Relaxed surfaces of ZrGaRuIr (Pmmm)

Miller indices refer to the conventional cell with roughly a = 4.3 Å, b = 4.3 Å, c = 3.4 Å. A slab's termination, or an adsorbate's site, needn't be the most stable one. Unless it was free, the lattice is the bulk crystal's, which may come from another functional.

A (111) slab (7 Ga, 7 Ir, 7 Ru and 7 Zr atoms), relaxed in r2SCAN:
28
Lattice="5.4413 0 0 2.0628 5.0565 0 0 0 28.5094" pbc="T T F"
Zr 5.401 3.644 7.436
Ga 1.674 1.13 7.466
Ir 4.421 1.155 7.621
Ru 2.671 3.681 7.652
Zr 3.368 2.294 9.734
Ir 4.421 4.818 9.745
Ru 6.098 2.296 9.757
Ga 7.094 4.799 9.769
Zr 1.312 0.913 11.998
Ru 4.032 0.914 12.022
Ir 2.34 3.445 12.022
Ga 5.06 3.441 11.997
Ga 3.005 2.072 14.255
Ir 5.726 2.072 14.255
Ru 4.036 4.6 14.255
Zr 6.757 4.6 14.255
Ga 0.95 0.702 16.513
Ir 3.67 0.699 16.487
Ru 1.978 3.229 16.487
Zr 4.698 3.231 16.512
Ga 6.42 4.401 18.74
Zr 2.642 1.85 18.776
Ru 5.354 1.848 18.753
Ir 3.652 4.382 18.764
Ru 3.339 0.462 20.858
Ir 1.589 2.988 20.888
Ga 4.337 3.013 21.044
Zr 0.609 0.499 21.074

A (100) slab (4 Ga, 4 Ir, 4 Ru and 4 Zr atoms), relaxed in r2SCAN with the first 8 atoms held:
16
Lattice="3.3502 0 0 0 4.3127 0 0 0 30.0067" pbc="T T F"
Zr 0 0 11.788
Ir 1.675 2.156 11.788
Ru 1.675 0 13.931
Ga 0 2.156 13.931
Zr 0 0 16.075
Ir 1.675 2.156 16.075
Ru 1.675 0 18.219
Ga 0 2.156 18.219
Zr 0 0 7.447
Ir 1.675 2.156 7.673
Ru 1.675 0 9.648
Ga 0 2.156 9.665
Ir 1.675 2.156 20.338
Zr 0 0 20.423
Ru 1.675 0 22.477
Ga 0 2.156 22.522

A (010) slab (4 Ga, 4 Ir, 4 Ru and 4 Zr atoms), relaxed in r2SCAN with the first 8 atoms held:
16
Lattice="3.3502 0 0 0 4.2876 0 0 0 30.0945" pbc="T T F"
Zr 0 0 11.813
Ru 1.675 2.144 11.813
Ir 1.675 0 13.969
Ga 0 2.144 13.969
Zr 0 0 16.125
Ru 1.675 2.144 16.125
Ir 1.675 0 18.282
Ga 0 2.144 18.282
Zr 0 0 7.445
Ru 1.675 2.144 7.665
Ir 1.675 0 9.652
Ga 0 2.144 9.677
Ru 1.675 2.144 20.4
Zr 0 0 20.499
Ir 1.675 0 22.542
Ga 0 2.144 22.612

A (011) slab (12 Ga, 12 Ir, 12 Ru and 12 Zr atoms), relaxed in r2SCAN:
48
Lattice="5.4611 0 0 0 8.5752 0 0 0 30.8744" pbc="T T F"
Ga 1.611 6.431 7.706
Ru 4.286 6.431 7.844
Zr 3.374 0.064 8.732
Zr 3.374 4.224 8.732
Ir 0.705 4.352 8.961
Ir 0.705 8.511 8.961
Ga 5.149 2.144 10.049
Ru 2.392 2.144 10.124
Ru 2.452 6.431 10.187
Ga 5.081 6.431 10.244
Ir 4.099 0.043 11.411
Ir 4.099 4.245 11.411
Zr 1.381 0.03 11.475
Zr 1.381 4.258 11.475
Ru 0.302 2.144 12.81
Ga 3.049 2.144 12.792
Ru 0.339 6.431 12.788
Ga 3.057 6.431 12.792
Ir 2.015 0.001 14.145
Ir 2.015 4.287 14.145
Zr 4.74 4.29 14.094
Zr 4.74 8.573 14.094
Ga 0.997 2.144 15.428
Ru 3.727 2.144 15.445
Ga 0.999 6.431 15.446
Ru 3.731 6.431 15.429
Ir 5.442 -0.001 16.73
Ir 5.442 4.288 16.73
Zr 2.718 0.002 16.78
Zr 2.718 4.286 16.78
Ru 1.657 2.144 18.087
Ga 4.401 2.144 18.082
Ru 1.694 6.431 18.065
Ga 4.408 6.431 18.082
Zr 0.615 4.318 19.4
Zr 0.615 8.545 19.4
Ir 3.359 4.33 19.463
Ir 3.359 8.532 19.463
Ga 2.376 2.144 20.63
Ru 5.006 2.144 20.687
Ga 2.309 6.431 20.826
Ru 5.066 6.431 20.75
Ir 1.291 0.064 21.913
Ir 1.291 4.224 21.913
Zr 4.084 4.351 22.142
Zr 4.084 8.511 22.142
Ru 3.171 2.144 23.031
Ga 0.385 2.144 23.168
